Relaxed structures: Pbcn Mo2C(010) on P-3m1 Ta2C(0001)

2 cells of Mo2C(010) on 6 of Ta2C(0001), with [001] along [1-100]; the film is strained by +3.2% and −1.4% in the plane and −0.6% along its normal. The learned potential PET-MAD placed the film on the substrate, for up to three pairs of terminations. DFT then relaxed up to 6 Å on each side of the interface, with the rest of the substrate held and the rest of the film rigid, and the same atoms of each slab alone.

The interface (34 C, 32 Mo and 36 Ta atoms), relaxed in r2SCAN+rVV10:
102
Lattice="0 5.3739 0 -9.3079 0 0 0 0 38.4" pbc="T T F"
Ta -7.755 0.9 6.716
Ta -4.653 0.9 6.716
Ta -1.55 0.9 6.716
Ta -9.307 3.587 6.716
Ta -6.204 3.587 6.716
Ta -3.101 3.587 6.716
C -9.303 0.004 7.983
C -6.201 0.004 7.983
C -3.098 0.004 7.983
C -7.752 2.691 7.983
C -4.649 2.691 7.983
C -1.547 2.691 7.983
Ta -9.303 1.795 9.228
Ta -6.2 1.795 9.228
Ta -3.098 1.795 9.228
Ta -7.752 4.482 9.228
Ta -4.649 4.482 9.228
Ta -1.546 4.482 9.228
Ta -7.757 0.896 11.644
Ta -4.654 0.896 11.644
Ta -1.551 0.896 11.644
Ta -6.205 3.583 11.644
Ta -3.103 3.583 11.644
Ta 0 3.583 11.644
C -6.205 0 12.896
C -3.103 0 12.896
C 0 0 12.896
C -7.757 2.687 12.896
C -4.654 2.687 12.896
C -1.551 2.687 12.896
Ta -6.205 1.791 14.148
Ta -3.103 1.791 14.148
Ta 0 1.791 14.148
Ta -7.757 4.478 14.148
Ta -4.654 4.478 14.148
Ta -1.551 4.478 14.148
Ta -7.748 0.889 16.555
Ta -4.63 0.853 16.626
Ta -1.565 0.897 16.59
Ta -6.173 3.565 16.58
Ta -3.119 3.569 16.631
Ta -0.009 3.602 16.567
C -0.002 0.035 17.787
C -7.733 2.725 17.755
C -1.568 2.7 17.823
C -6.179 5.34 17.814
C -4.666 2.66 17.876
C -3.101 5.321 17.9
Ta -6.252 1.75 19.038
Ta -9.269 1.869 18.986
Ta -3.12 1.752 19.103
Ta -7.729 4.513 19.058
Ta -1.516 4.498 19.128
Ta -4.722 4.421 19.281
C -6.196 4.87 20.886
Mo -7.366 3.036 21.337
C -1.501 4.711 21.255
Mo -0.264 0.965 21.408
Mo -4.884 1.216 21.355
Mo -2.751 3.091 21.424
Mo -4.965 3.947 22.542
Mo -7.33 0.262 22.559
Mo -2.716 0.333 22.652
C -6.153 2.098 22.698
C -1.487 2.053 22.675
Mo -0.268 3.772 22.676
C -3.854 4.747 24.154
C -8.458 4.778 24.159
Mo -5.081 1.127 24.263
Mo -0.393 1.138 24.284
Mo -7.227 3.023 24.264
Mo -2.61 3.012 24.278
Mo -7.282 0.302 25.645
Mo -2.631 0.301 25.64
Mo -0.363 3.846 25.644
C -8.467 2.084 25.671
C -3.837 2.065 25.663
Mo -5.019 3.85 25.651
Mo -4.958 1.146 27.219
Mo -0.304 1.146 27.219
Mo -7.343 3.008 27.22
Mo -2.689 3.008 27.22
C -6.151 4.764 27.199
C -1.497 4.764 27.199
Mo -7.348 0.287 28.66
Mo -2.694 0.287 28.66
C -6.152 2.075 28.655
C -1.498 2.075 28.655
Mo -4.956 3.863 28.66
Mo -0.302 3.863 28.66
Mo -5.082 1.145 30.232
Mo -0.428 1.145 30.232
Mo -7.225 3.008 30.231
Mo -2.571 3.008 30.231
C -8.481 4.762 30.256
C -3.827 4.762 30.256
Mo -7.257 0.491 31.436
Mo -2.603 0.491 31.436
Mo -5.05 3.656 31.436
Mo -0.397 3.656 31.436
C -8.475 2.076 31.746
C -3.821 2.076 31.746

The strained slab of Pbcn Mo2C(010) alone (16 C and 32 Mo atoms), relaxed in r2SCAN+rVV10:
48
Lattice="0 5.3739 0 -9.3079 0 0 0 0 24" pbc="T T F"
C -6.137 4.776 6.708
C -1.483 4.776 6.708
Mo -4.899 0.993 6.994
Mo -0.245 0.993 6.994
Mo -7.376 3.184 6.993
Mo -2.722 3.184 6.993
Mo -7.394 0.327 8.18
Mo -2.74 0.327 8.18
C -6.138 2.088 8.158
C -1.484 2.088 8.158
Mo -4.88 3.85 8.179
Mo -0.226 3.85 8.179
C -8.464 4.776 9.745
C -3.81 4.776 9.745
Mo -5.049 1.21 9.79
Mo -0.395 1.21 9.79
Mo -7.226 2.968 9.789
Mo -2.572 2.968 9.789
Mo -7.277 0.318 11.219
Mo -2.623 0.318 11.219
C -8.464 2.089 11.228
C -3.81 2.089 11.228
Mo -4.998 3.86 11.219
Mo -0.344 3.86 11.219
Mo -4.944 1.158 12.777
Mo -0.29 1.158 12.777
Mo -7.33 3.02 12.777
Mo -2.676 3.02 12.777
C -6.138 4.776 12.756
C -1.484 4.776 12.756
Mo -7.334 0.299 14.217
Mo -2.68 0.299 14.217
C -6.138 2.087 14.212
C -1.484 2.087 14.212
Mo -4.942 3.874 14.217
Mo -0.288 3.874 14.217
Mo -5.068 1.156 15.789
Mo -0.414 1.156 15.789
Mo -7.211 3.019 15.788
Mo -2.557 3.019 15.788
C -8.467 4.773 15.813
C -3.814 4.773 15.813
Mo -7.243 0.502 16.993
Mo -2.59 0.502 16.993
Mo -5.037 3.668 16.993
Mo -0.383 3.668 16.993
C -8.461 2.088 17.303
C -3.807 2.088 17.303

The interface (34 C, 32 Mo and 36 Ta atoms), relaxed in r2SCAN+rVV10:
102
Lattice="0 5.3739 0 -9.3079 0 0 0 0 38.4" pbc="T T F"
Ta -7.755 0.9 6.701
Ta -4.653 0.9 6.701
Ta -1.55 0.9 6.701
Ta -9.307 3.587 6.701
Ta -6.204 3.587 6.701
Ta -3.101 3.587 6.701
C -9.303 0.004 7.967
C -6.201 0.004 7.967
C -3.098 0.004 7.967
C -7.752 2.691 7.967
C -4.649 2.691 7.967
C -1.547 2.691 7.967
Ta -9.303 1.795 9.213
Ta -6.2 1.795 9.213
Ta -3.098 1.795 9.213
Ta -7.752 4.482 9.213
Ta -4.649 4.482 9.213
Ta -1.546 4.482 9.213
Ta -7.757 0.896 11.628
Ta -4.654 0.896 11.628
Ta -1.551 0.896 11.628
Ta -6.205 3.583 11.628
Ta -3.103 3.583 11.628
Ta 0 3.583 11.628
C -6.205 0 12.88
C -3.103 0 12.88
C 0 0 12.88
C -7.757 2.687 12.88
C -4.654 2.687 12.88
C -1.551 2.687 12.88
Ta -6.205 1.791 14.133
Ta -3.103 1.791 14.133
Ta 0 1.791 14.133
Ta -7.757 4.478 14.133
Ta -4.654 4.478 14.133
Ta -1.551 4.478 14.133
Ta -4.648 0.892 16.537
Ta -3.083 3.611 16.546
Ta -7.764 0.857 16.617
Ta -1.525 0.909 16.573
Ta -9.277 3.578 16.613
Ta -6.224 3.574 16.566
C -4.662 2.739 17.738
C -3.086 0.037 17.761
C -7.735 2.674 17.849
C -1.525 2.71 17.798
C -6.218 5.333 17.808
C -9.301 5.326 17.892
Ta -6.141 1.762 19
Ta -3.125 1.868 18.974
Ta -9.266 1.759 19.091
Ta -4.659 4.524 19.059
Ta -1.586 4.515 19.095
Ta -7.68 4.419 19.286
C -6.263 4.914 20.948
C -1.645 4.727 21.239
Mo -7.454 1.285 21.301
Mo -5.274 3.064 21.275
Mo -2.654 1.111 21.377
Mo -0.632 2.968 21.392
Mo -7.515 3.93 22.649
Mo -5.207 0.32 22.709
C -4.007 2.088 22.674
Mo -0.492 0.303 22.78
C -8.649 2.104 22.789
Mo -2.818 3.846 22.819
Mo -7.441 1.159 24.218
Mo -2.85 1.166 24.248
Mo -5.182 3.006 24.209
C -8.613 4.778 24.248
C -4.037 4.783 24.223
Mo -0.522 3.045 24.258
Mo -5.149 0.331 25.741
Mo -0.498 0.326 25.746
Mo -7.486 3.864 25.746
Mo -2.863 3.868 25.746
C -6.321 2.096 25.757
C -1.678 2.097 25.763
Mo -7.511 1.167 27.226
Mo -2.857 1.167 27.226
Mo -5.142 3.026 27.228
Mo -0.488 3.026 27.228
C -6.327 4.784 27.234
C -1.673 4.784 27.234
C -8.654 2.094 28.73
C -4 2.094 28.73
Mo -5.185 0.338 28.762
Mo -0.531 0.338 28.762
Mo -7.472 3.852 28.758
Mo -2.818 3.852 28.758
Mo -7.469 1.154 30.208
Mo -2.815 1.154 30.208
Mo -5.181 3.027 30.214
Mo -0.527 3.027 30.214
C -8.655 4.78 30.274
C -4.001 4.78 30.274
Mo -5.382 0.335 31.57
Mo -0.728 0.335 31.57
Mo -7.281 3.847 31.571
Mo -2.627 3.847 31.571
C -6.329 2.092 31.79
C -1.675 2.092 31.79

The strained slab of Pbcn Mo2C(010) alone (16 C and 32 Mo atoms), relaxed in r2SCAN+rVV10:
48
Lattice="0 5.3739 0 -9.3079 0 0 0 0 24" pbc="T T F"
C -6.309 4.821 6.681
C -1.655 4.821 6.681
Mo -7.198 1.241 6.833
Mo -2.544 1.241 6.833
Mo -5.42 3.027 6.833
Mo -0.766 3.026 6.833
C -8.636 2.134 8.135
C -3.982 2.134 8.135
Mo -5.209 0.416 8.312
Mo -0.555 0.416 8.312
Mo -7.409 3.851 8.312
Mo -2.755 3.851 8.312
Mo -7.44 1.198 9.705
Mo -2.786 1.198 9.705
Mo -5.178 3.069 9.706
Mo -0.524 3.069 9.705
C -8.636 4.821 9.731
C -3.982 4.821 9.731
Mo -5.127 0.364 11.256
Mo -0.473 0.364 11.256
C -6.309 2.134 11.257
C -1.655 2.134 11.257
Mo -7.492 3.903 11.255
Mo -2.838 3.903 11.255
Mo -7.494 1.204 12.73
Mo -2.84 1.204 12.73
Mo -5.125 3.064 12.732
Mo -0.471 3.064 12.732
C -6.309 4.821 12.739
C -1.655 4.821 12.739
C -8.637 2.131 14.235
C -3.983 2.131 14.235
Mo -5.168 0.375 14.266
Mo -0.514 0.375 14.266
Mo -7.455 3.889 14.263
Mo -2.801 3.889 14.263
Mo -7.452 1.191 15.712
Mo -2.798 1.191 15.712
Mo -5.163 3.065 15.718
Mo -0.51 3.065 15.718
C -8.638 4.817 15.779
C -3.984 4.817 15.779
Mo -5.365 0.373 17.074
Mo -0.711 0.373 17.074
Mo -7.264 3.884 17.075
Mo -2.61 3.884 17.075
C -6.312 2.129 17.294
C -1.658 2.129 17.294
